Relaxed surfaces of CsN21Ti24O6 (P-31m)

Miller indices refer to the conventional cell with roughly a = 5.2 Å, c = 24.2 Å. A slab's termination, or an adsorbate's site, needn't be the most stable one. Unless it was free, the lattice is the bulk crystal's, which may come from another functional.

A (2-1-16) slab (5 Cs, 105 N, 30 O and 120 Ti atoms), relaxed in r2SCAN:
260
Lattice="8.9682 0 0 0 28.821 0 0 0 26.4337" pbc="T T F"
O 1.483 7.232 8.216
O 4.484 7.21 8.218
O 7.485 7.232 8.216
N 1.492 4.636 8.639
N 4.484 4.63 8.643
N 7.477 4.636 8.639
Ti 2.979 6.171 8.64
Ti 5.989 6.171 8.64
N 1.496 1.733 8.721
N 4.484 1.732 8.723
N 7.472 1.733 8.721
Ti 0 6.149 8.659
Cs 0 10.105 8.763
N 1.496 27.641 8.804
N 4.484 27.643 8.805
N 7.473 27.641 8.804
Ti 0 0.282 8.948
Ti 2.988 0.279 8.946
Ti 5.981 0.279 8.946
Ti 0 3.17 8.856
Ti 2.99 3.179 8.856
Ti 5.979 3.179 8.856
N 1.494 21.757 8.92
N 4.484 21.756 8.918
N 7.474 21.757 8.92
N 1.494 24.69 8.863
N 4.484 24.691 8.861
N 7.474 24.69 8.863
N 1.495 15.856 9.035
N 4.484 15.857 9.038
N 7.473 15.856 9.035
N 1.496 18.801 8.988
N 4.484 18.8 8.99
N 7.472 18.801 8.988
Ti 0 26.181 9.008
Ti 2.99 26.176 9.008
Ti 5.979 26.176 9.008
Ti 0 20.273 9.126
Ti 2.99 20.277 9.126
Ti 5.979 20.277 9.126
Ti 0 23.226 9.061
Ti 2.991 23.227 9.061
Ti 5.977 23.227 9.061
Ti 0 17.335 9.196
Ti 2.987 17.336 9.194
Ti 5.981 17.336 9.194
O 1.479 13.071 9.256
O 4.484 13.095 9.265
O 7.489 13.071 9.256
Ti 0 14.442 9.299
Ti 2.987 14.431 9.292
Ti 5.982 14.431 9.292
O 0 6.151 10.513
O 2.99 6.168 10.498
O 5.979 6.168 10.498
Ti 1.508 4.758 10.794
Ti 4.484 4.77 10.803
Ti 7.461 4.758 10.794
N 0 0.363 10.941
N 2.991 0.363 10.939
N 5.978 0.363 10.939
Ti 1.495 1.88 10.917
Ti 4.484 1.887 10.914
Ti 7.473 1.88 10.917
N 0 3.34 10.866
N 2.993 3.338 10.863
N 5.975 3.338 10.863
Cs 4.484 8.921 10.885
Ti 1.496 24.77 11.038
Ti 4.484 24.771 11.037
Ti 7.473 24.77 11.038
N 0 26.228 11.021
N 2.989 26.229 11.02
N 5.979 26.229 11.02
Ti 1.495 27.679 10.986
Ti 4.484 27.68 10.986
Ti 7.474 27.679 10.986
N 0 20.322 11.135
N 2.991 20.32 11.134
N 5.978 20.32 11.134
Ti 1.494 21.781 11.096
Ti 4.484 21.783 11.095
Ti 7.474 21.781 11.096
N 0 23.275 11.063
N 2.989 23.274 11.064
N 5.979 23.274 11.064
Ti 1.512 12.86 11.249
Ti 4.484 12.87 11.236
Ti 7.456 12.86 11.249
Ti 1.5 15.873 11.229
Ti 4.484 15.862 11.229
Ti 7.468 15.873 11.229
N 0 17.369 11.194
N 2.99 17.37 11.193
N 5.978 17.37 11.193
Ti 1.494 18.864 11.165
Ti 4.484 18.858 11.164
Ti 7.475 18.864 11.165
N 0 14.369 11.272
N 2.987 14.368 11.272
N 5.981 14.368 11.272
O 0 11.573 11.438
O 2.994 11.565 11.456
O 5.975 11.565 11.456
O 4.484 4.749 12.807
O 1.488 4.758 12.808
O 7.481 4.758 12.808
Ti 2.98 3.431 12.943
Ti 5.988 3.431 12.943
Ti 0 3.429 12.967
Ti 0 0.441 13.075
Ti 2.986 0.439 13.076
Ti 5.982 0.439 13.076
N 1.494 1.943 13.052
N 4.484 1.938 13.051
N 7.474 1.943 13.052
Ti 0 26.297 13.121
Ti 2.989 26.291 13.12
Ti 5.98 26.291 13.12
N 1.495 27.774 13.087
N 4.484 27.773 13.088
N 7.474 27.774 13.087
Cs 0 7.434 13.217
Ti 0 20.367 13.235
Ti 2.991 20.369 13.235
Ti 5.977 20.369 13.235
N 1.494 21.844 13.217
N 4.484 21.844 13.217
N 7.474 21.844 13.217
Ti 0 23.322 13.199
Ti 2.991 23.319 13.198
Ti 5.977 23.319 13.198
N 1.494 24.806 13.157
N 4.484 24.806 13.157
N 7.474 24.806 13.157
N 1.495 15.915 13.346
N 4.484 15.915 13.346
N 7.474 15.915 13.346
Ti 0 17.392 13.312
Ti 2.989 17.398 13.313
Ti 5.98 17.398 13.313
N 1.494 18.883 13.277
N 4.484 18.883 13.277
N 7.474 18.883 13.277
N 1.494 12.925 13.381
N 4.484 12.93 13.383
N 7.474 12.925 13.381
Ti 0 14.427 13.359
Ti 2.986 14.429 13.358
Ti 5.982 14.429 13.358
Ti 0 11.439 13.466
Ti 2.98 11.437 13.491
Ti 5.988 11.437 13.491
O 1.488 10.11 13.626
O 4.484 10.119 13.627
O 7.481 10.11 13.626
O 0 3.295 14.996
O 2.994 3.303 14.978
O 5.975 3.303 14.978
N 0 0.499 15.162
N 2.987 0.5 15.162
N 5.981 0.5 15.162
Ti 1.512 2.008 15.184
Ti 4.484 1.997 15.198
Ti 7.456 2.008 15.184
N 0 26.32 15.239
N 2.99 26.319 15.24
N 5.978 26.319 15.24
Ti 1.5 27.816 15.205
Ti 4.484 27.826 15.205
Ti 7.468 27.816 15.205
Ti 1.494 21.908 15.337
Ti 4.484 21.906 15.339
Ti 7.474 21.908 15.337
N 0 23.367 15.299
N 2.991 23.368 15.299
N 5.978 23.368 15.299
Ti 1.494 24.825 15.268
Ti 4.484 24.831 15.27
Ti 7.475 24.825 15.268
Ti 1.495 16.01 15.448
Ti 4.484 16.009 15.448
Ti 7.474 16.01 15.448
N 0 17.461 15.413
N 2.989 17.459 15.413
N 5.979 17.459 15.413
Ti 1.496 18.919 15.396
Ti 4.484 18.918 15.396
Ti 7.473 18.919 15.396
N 0 20.414 15.371
N 2.989 20.415 15.37
N 5.979 20.415 15.37
Cs 4.484 5.947 15.549
Ti 1.495 12.988 15.517
Ti 4.484 12.981 15.519
Ti 7.473 12.988 15.517
N 0 14.505 15.493
N 2.991 14.505 15.494
N 5.978 14.505 15.494
Ti 1.508 10.11 15.639
Ti 4.484 10.098 15.631
Ti 7.461 10.11 15.639
N 0 11.528 15.568
N 2.993 11.53 15.571
N 5.975 11.53 15.571
O 0 8.716 15.92
O 2.99 8.7 15.936
O 5.979 8.7 15.936
Ti 0 0.426 17.135
Ti 2.987 0.437 17.141
Ti 5.982 0.437 17.141
O 1.479 1.797 17.177
O 4.484 1.773 17.169
O 7.489 1.797 17.177
Ti 0 26.354 17.238
Ti 2.987 26.353 17.24
Ti 5.981 26.353 17.24
Ti 0 23.416 17.307
Ti 2.99 23.411 17.307
Ti 5.979 23.411 17.307
Ti 0 17.508 17.426
Ti 2.99 17.513 17.426
Ti 5.979 17.513 17.426
Ti 0 20.463 17.372
Ti 2.991 20.462 17.372
Ti 5.977 20.462 17.372
N 1.496 24.888 17.445
N 4.484 24.889 17.444
N 7.472 24.888 17.445
N 1.495 27.833 17.399
N 4.484 27.831 17.396
N 7.473 27.833 17.399
Ti 0 14.586 17.486
Ti 2.988 14.589 17.488
Ti 5.981 14.589 17.488
N 1.494 21.931 17.514
N 4.484 21.933 17.516
N 7.474 21.931 17.514
Ti 0 11.698 17.578
Ti 2.99 11.689 17.577
Ti 5.979 11.689 17.577
N 1.496 16.048 17.63
N 4.484 16.046 17.629
N 7.473 16.048 17.63
N 1.494 18.999 17.571
N 4.484 18.998 17.573
N 7.474 18.999 17.571
Cs 0 4.763 17.67
N 1.496 13.135 17.713
N 4.484 13.136 17.711
N 7.472 13.135 17.713
Ti 0 8.719 17.775
Ti 2.979 8.697 17.794
Ti 5.989 8.697 17.794
N 1.492 10.232 17.794
N 4.484 10.238 17.791
N 7.477 10.232 17.794
O 1.483 7.636 18.218
O 7.485 7.636 18.218
O 4.484 7.658 18.215
